Relaxed structures from a DFT study of the aqueous equilibrium [Ga(OH)3(H2O)2] ⇌ [Ga(OH)4]⁻ + H2O + H⁺

They can include metastable forms and fragments. Learned potentials proposed many of the starting structures.

A dissolved species (1 Ga, 7 H and 5 O atoms, singlet), relaxed in B3LYP-D4 in a continuum of water:
13
pbc="F F F"
Ga -0.039 0.013 0.087
O -0.597 -1.044 1.503
O -1.29 0.97 -0.891
O -0.063 -1.69 -1.258
O 1.764 0.155 -0.328
O -0.038 1.658 1.466
H 0.546 1.534 2.234
H -0.949 -2.036 -1.457
H -1.505 0.514 -1.717
H -0.558 -1.983 1.276
H 2.166 0.908 0.127
H 0.345 -1.51 -2.122
H 0.22 2.511 1.079

A dissolved species (1 Ga, 5 H and 4 O atoms, singlet), relaxed in B3LYP-D4 in a continuum of water:
10
pbc="F F F"
Ga -0.197 -0.355 -0.285
O 0.886 -0.084 -1.738
O -0.056 1.341 0.833
O 0.231 -1.612 0.978
O -1.94 -0.29 -0.834
H 1.166 -1.861 0.928
H -2.553 -0.523 -0.12
H -0.08 2.177 0.334
H 1.822 -0.187 -1.513
H 0.722 1.393 1.416

A dissolved species (1 Ga, 5 H and 4 O atoms, singlet), relaxed in B3LYP-D4 in a continuum of water:
10
pbc="F F F"
Ga 0.522 0.027 -0.063
O 0.661 -1.03 -1.552
O -1.248 -0.568 0.754
O 0.285 1.841 -0.173
O 1.771 -0.519 1.156
H 0.073 -0.734 -2.263
H -1.915 0.134 0.853
H -1.691 -1.305 0.296
H -0.265 2.084 -0.933
H 1.806 0.069 1.925

A dissolved species with 12 outer waters (1 Ga, 29 H and 16 O atoms, singlet), relaxed in B3LYP-D4 in a continuum of water:
46
pbc="F F F"
Ga 0.111 0.087 -0.59
O 0.399 -0.857 -2.138
O -1.685 -0.352 0.033
O 0.087 1.933 -0.74
O 1.304 -0.493 0.69
H -0.092 -0.483 -2.903
H -1.886 0.1 0.921
H -1.843 -1.351 0.139
H -0.255 2.235 -1.611
H 1.031 -0.236 1.598
O -0.593 2.847 -3.286
H -1.242 3.555 -3.408
H 0.296 3.251 -3.467
O 1.613 -3.119 0.762
H 2.532 -3.333 0.978
H 1.552 -2.115 0.739
O -2.017 0.93 2.28
H -1.181 0.67 2.736
H -1.831 1.842 1.944
O 2.554 2.986 -0.998
H 1.655 2.598 -0.815
H 2.652 3.715 -0.367
O 1.957 3.742 -3.563
H 2.252 3.551 -2.636
H 2.062 4.7 -3.672
O 0.058 -3.473 -1.561
H 0.7 -3.531 -0.822
H 0.165 -2.533 -1.87
O -0.456 -3.772 2.369
H 0.365 -3.621 1.828
H -0.494 -4.728 2.526
O -0.046 -2.224 4.585
H -0.874 -2.184 5.088
H -0.235 -2.834 3.827
O -2.002 -2.933 0.187
H -1.344 -3.201 -0.505
H -1.588 -3.245 1.024
O -1.329 3.301 1.084
H -0.711 3.842 1.597
H -0.767 2.831 0.407
O 0.41 0.111 3.29
H 0.272 -0.719 3.819
H 0.916 0.709 3.859
O -1.013 0.317 -4.247
H -0.876 1.263 -3.997
H -0.583 0.219 -5.11

A dissolved species with 12 outer waters (1 Ga, 29 H and 16 O atoms, singlet), relaxed in B3LYP-D4 in a continuum of water:
46
pbc="F F F"
Ga 0.597 0.577 0.748
O 0.893 -0.484 -0.725
O -1.178 0.035 1.352
O 0.5 2.397 0.505
O 1.833 0.102 2.033
H 0.424 -0.177 -1.532
H -1.575 0.572 2.13
H -1.315 -0.957 1.5
H -0.031 2.615 -0.29
H 1.704 0.577 2.867
O 0.791 -3.062 0.086
H 1.4 -2.968 0.861
H 0.772 -2.144 -0.294
O 2.702 -3.917 -1.736
H 2.274 -4.288 -2.523
H 1.962 -3.725 -1.109
O -3.003 1.181 -0.538
H -2.395 0.667 0.03
H -2.403 1.782 -1.036
O -1.413 -2.556 1.63
H -0.677 -2.863 1.039
H -2.226 -2.909 1.238
O 2.384 0.081 -4.168
H 2.435 -0.517 -4.928
H 2.768 -0.428 -3.406
O 3.254 -1.151 -1.896
H 3.163 -2.129 -1.933
H 2.452 -0.868 -1.387
O -2.18 1.544 3.177
H -1.529 2.291 3.148
H -2.971 1.89 2.695
O -0.359 3.544 2.769
H -0.008 3.164 1.915
H 0.407 3.592 3.361
O -4.208 2.476 1.552
H -5.09 2.094 1.679
H -3.848 2.037 0.739
O -0.102 0.474 -3.153
H 0.765 0.345 -3.621
H -0.753 -0.045 -3.649
O 2.416 -2.515 2.232
H 2.204 -1.542 2.232
H 2.049 -2.854 3.062
O -1.043 2.66 -1.838
H -1.169 3.444 -2.394
H -0.672 1.958 -2.427

A dissolved species with 12 outer waters (1 Ga, 31 H and 17 O atoms, singlet), relaxed in B3LYP-D4 in a continuum of water:
49
pbc="F F F"
Ga -0.204 0.071 0.699
O 0.086 -1.394 1.826
O -1.934 0.764 0.552
O -0.503 -1.293 -0.892
O 1.2 0.836 -0.283
O 0.16 1.294 2.328
H 1.084 1.194 2.693
H -1.323 -1.844 -0.72
H -2.299 0.685 -0.358
H -0.151 -2.222 1.386
H 1.576 1.583 0.205
H -0.614 -0.903 -1.801
H 0.049 2.267 2.139
O 1.587 -3.136 -0.886
H 1.579 -3.602 -1.736
H 0.811 -2.531 -0.921
O -0.825 -0.151 -3.306
H -0.032 0.461 -3.296
H -0.749 -0.699 -4.1
O 3.252 -0.883 -0.846
H 2.533 -0.247 -0.598
H 2.785 -1.748 -0.87
O -2.684 -2.711 -0.328
H -2.464 -3.581 0.036
H -3.075 -2.2 0.427
O -3.103 0.63 -1.984
H -3.385 1.516 -2.256
H -2.344 0.41 -2.573
O 1.264 1.438 -2.922
H 1.228 1.27 -1.943
H 2.078 0.963 -3.209
O -3.555 -1.068 1.67
H -4.471 -0.766 1.57
H -2.992 -0.324 1.316
O -2.794 3.182 1.242
H -3.338 3.091 2.038
H -2.493 2.253 1.02
O 3.589 -0.042 -3.417
H 3.444 -0.792 -4.014
H 3.519 -0.423 -2.501
O -0.239 3.897 1.771
H -1.213 3.784 1.618
H -0.167 4.466 2.553
O 2.675 0.967 3.203
H 2.773 1.093 4.158
H 2.76 -0.012 3.056
O 2.624 -1.67 2.589
H 2.629 -2.255 3.361
H 1.665 -1.617 2.304

A dissolved species with 12 outer waters (1 Ga, 31 H and 17 O atoms, singlet), relaxed in B3LYP-D4 in a continuum of water:
49
pbc="F F F"
Ga 0.101 -0.387 0.036
O -0.421 -1.404 1.525
O -1.026 0.715 -0.957
O -0.28 -2.001 -1.216
O 1.939 -0.415 -0.408
O 0.334 1.22 1.326
H 0.598 0.959 2.241
H 0.075 -2.851 -0.845
H -1.427 0.292 -1.746
H -0.293 -2.356 1.381
H 2.409 0.255 0.111
H 0.03 -1.908 -2.154
H 0.911 1.969 1.01
O -2.765 2.306 0.294
H -2.961 3.014 -0.338
H -2.112 1.713 -0.176
O 0.53 -0.065 3.73
H 0.234 -0.729 3.061
H -0.319 0.326 4.049
O 2.25 0.346 -2.941
H 3.182 0.331 -3.206
H 2.223 0.041 -1.987
O -1.996 1.002 4.266
H -1.968 1.842 3.749
H -2.405 0.355 3.644
O -2.053 -0.232 -3.413
H -1.23 -0.705 -3.67
H -2.72 -0.928 -3.319
O 0.628 2.523 -2.148
H 1.271 1.908 -2.56
H -0.029 1.907 -1.727
O 0.42 -1.447 -3.762
H 1.171 -0.815 -3.613
H 0.73 -2.109 -4.397
O -2.911 -0.807 2.361
H -3.31 -1.613 2.721
H -2.013 -1.085 2.031
O 1.713 3.226 0.239
H 1.396 3.034 -0.685
H 2.673 3.096 0.213
O 3.077 -2.759 0.264
H 2.696 -1.88 -0.014
H 3.679 -3.013 -0.451
O 0.686 -4.032 0.227
H 0.736 -4.951 -0.077
H 1.623 -3.704 0.26
O -1.912 3.305 2.688
H -2.181 2.96 1.798
H -0.98 3.55 2.584

A dissolved species (1 Ga, 4 H and 4 O atoms, charge -1, singlet), relaxed in B3LYP-D4 in a continuum of water:
9
pbc="F F F"
Ga 0 -0.001 0.004
O 1.197 1.423 0.168
O -1.632 0.853 0.314
O 0.342 -1.411 1.179
O 0.09 -0.867 -1.649
H 2.11 1.125 0.044
H -2.371 0.235 0.216
H 0.292 -1.117 2.1
H -0.029 -0.239 -2.376

A dissolved species (1 Ga, 4 H and 4 O atoms, charge -1, singlet), relaxed in B3LYP-D4 in a continuum of water:
9
pbc="F F F"
Ga 0.059 0.13 -0.079
O 1.387 -0.773 -1.033
O 0.877 1.77 0.26
O -0.467 -0.806 1.453
O -1.5 0.442 -1.06
H 1.151 -1.703 -1.162
H -2.084 -0.329 -1.041
H 0.306 -1.108 1.952
H 0.273 2.377 0.712

A dissolved species (1 Ga, 4 H and 4 O atoms, charge -1, singlet), relaxed in B3LYP-D4 in a continuum of water:
9
pbc="F F F"
Ga 0.018 0.067 0.222
O 1.545 0.341 1.257
O -0.241 -1.708 -0.311
O 0.146 1.192 -1.267
O -1.354 0.503 1.406
H -2.22 0.277 1.038
H 0.259 -1.9 -1.118
H -0.501 0.943 -1.944
H 2.348 0.287 0.718

A dissolved species with 12 outer waters (1 Ga, 28 H and 16 O atoms, charge -1, singlet), relaxed in B3LYP-D4 in a continuum of water:
45
pbc="F F F"
Ga -0.065 0.145 -0.18
O 1.21 1.478 0.163
O -1.702 1.037 -0.269
O -0.053 -1.149 1.167
O 0.348 -0.76 -1.743
H 2.107 1.072 0.195
H -2.411 0.535 0.194
H -0.202 -0.713 2.036
H 0.298 -0.151 -2.51
O -3.711 -0.46 0.985
H -3.792 -0.196 1.914
H -3.238 -1.33 1.009
O -0.506 0.3 3.522
H 0.037 0.005 4.268
H -0.106 1.159 3.238
O 0.063 1.302 -3.701
H -0.895 1.381 -3.482
H 0.484 1.99 -3.135
O 0.148 -3.373 -2.03
H 0.183 -3.575 -2.977
H 0.199 -2.372 -1.971
O 2.374 -4.187 -0.696
H 2.168 -5.039 -0.282
H 1.557 -3.944 -1.205
O 0.521 2.612 2.45
H 0.879 2.212 1.601
H 1.262 3.078 2.863
O -2.181 -2.731 0.872
H -1.34 -2.205 1
H -2.224 -3.335 1.628
O -2.553 1.44 -2.77
H -2.928 2.333 -2.8
H -2.267 1.308 -1.821
O 3.64 0.104 0.227
H 3.276 -0.751 0.584
H 4.264 0.412 0.9
O 2.473 -2.146 1.191
H 1.534 -1.821 1.213
H 2.466 -2.885 0.538
O -1.597 3.556 0.768
H -1.667 2.652 0.368
H -0.891 3.442 1.434
O 1.161 3.166 -1.922
H 1.191 2.575 -1.118
H 0.485 3.829 -1.715

A dissolved species with 12 outer waters (1 Ga, 28 H and 16 O atoms, charge -1, singlet), relaxed in B3LYP-D4 in a continuum of water:
45
pbc="F F F"
Ga -0.052 0.431 0.061
O 1.111 1.878 -0.157
O -1.692 1.187 0.497
O 0.572 -0.737 1.379
O -0.166 -0.597 -1.496
H 2.015 1.542 -0.356
H -2.335 0.486 0.73
H 0.757 -0.248 2.213
H -0.108 -0.034 -2.301
O -2.592 -1.852 -1.57
H -3 -1.582 -0.72
H -1.734 -1.352 -1.586
O 1.002 3.138 2.253
H 1.125 2.726 1.358
H 0.032 3.307 2.286
O 1.219 -2.854 -1.621
H 1.473 -3.038 -2.537
H 0.725 -1.981 -1.644
O -0.056 1.081 -3.736
H 0.079 1.944 -3.267
H 0.757 0.946 -4.247
O 1.159 0.793 3.651
H 1.105 1.681 3.21
H 0.423 0.783 4.282
O -1.236 -2.695 1.805
H -0.539 -1.995 1.684
H -1.164 -3.253 0.997
O -1.772 3.253 2.163
H -2.136 3.998 1.662
H -1.784 2.478 1.525
O -1.133 -4.062 -0.654
H -1.742 -3.384 -1.032
H -0.255 -3.783 -0.998
O 3.612 0.7 -0.646
H 3.394 -0.216 -0.327
H 3.77 0.601 -1.596
O 2.863 -1.736 0.353
H 2.473 -2.235 -0.396
H 2.055 -1.387 0.818
O 0.236 3.332 -2.21
H 0.607 2.844 -1.418
H 0.934 3.944 -2.486
O -3.293 -1.1 1.057
H -2.613 -1.723 1.432
H -4.098 -1.228 1.58

A dissolved species with 12 outer waters (1 Ga, 28 H and 16 O atoms, charge -1, singlet), relaxed in B3LYP-D4 in a continuum of water:
45
pbc="F F F"
Ga -0.055 -0.643 0.236
O 1.373 0.548 0.371
O -1.554 0.273 0.877
O 0.24 -2.221 1.174
O -0.33 -1.176 -1.54
H 2.237 0.078 0.408
H -2.339 -0.32 0.849
H 0.371 -1.994 2.12
H -0.47 -0.389 -2.111
O -2.173 2.335 -0.731
H -1.972 1.578 -0.112
H -1.806 2.029 -1.587
O 2.481 -3.238 0.061
H 1.658 -2.928 0.53
H 2.234 -3.174 -0.89
O 3.782 -0.88 0.477
H 4.329 -0.685 -0.299
H 3.39 -1.775 0.298
O 1.112 2.66 2.043
H 0.626 3.273 1.452
H 1.27 1.869 1.464
O 1.391 2.415 -1.576
H 0.93 3.148 -1.116
H 1.44 1.705 -0.879
O 1.583 -2.76 -2.536
H 0.85 -2.167 -2.205
H 1.133 -3.51 -2.952
O -0.254 4.084 0.024
H -0.549 5.004 -0.041
H -1.034 3.521 -0.237
O -2.512 -2.728 -1.532
H -2.993 -2.596 -2.362
H -1.702 -2.147 -1.601
O -0.799 1.1 3.339
H -1.187 0.784 2.48
H -0.121 1.745 3.029
O -3.681 -1.541 0.645
H -3.34 -1.99 -0.17
H -4.501 -1.105 0.368
O -0.675 1.274 -2.889
H 0.132 1.732 -2.529
H -0.67 1.428 -3.845
O 0.558 -1.239 3.836
H 0.103 -0.367 3.706
H 1.493 -1.013 3.952
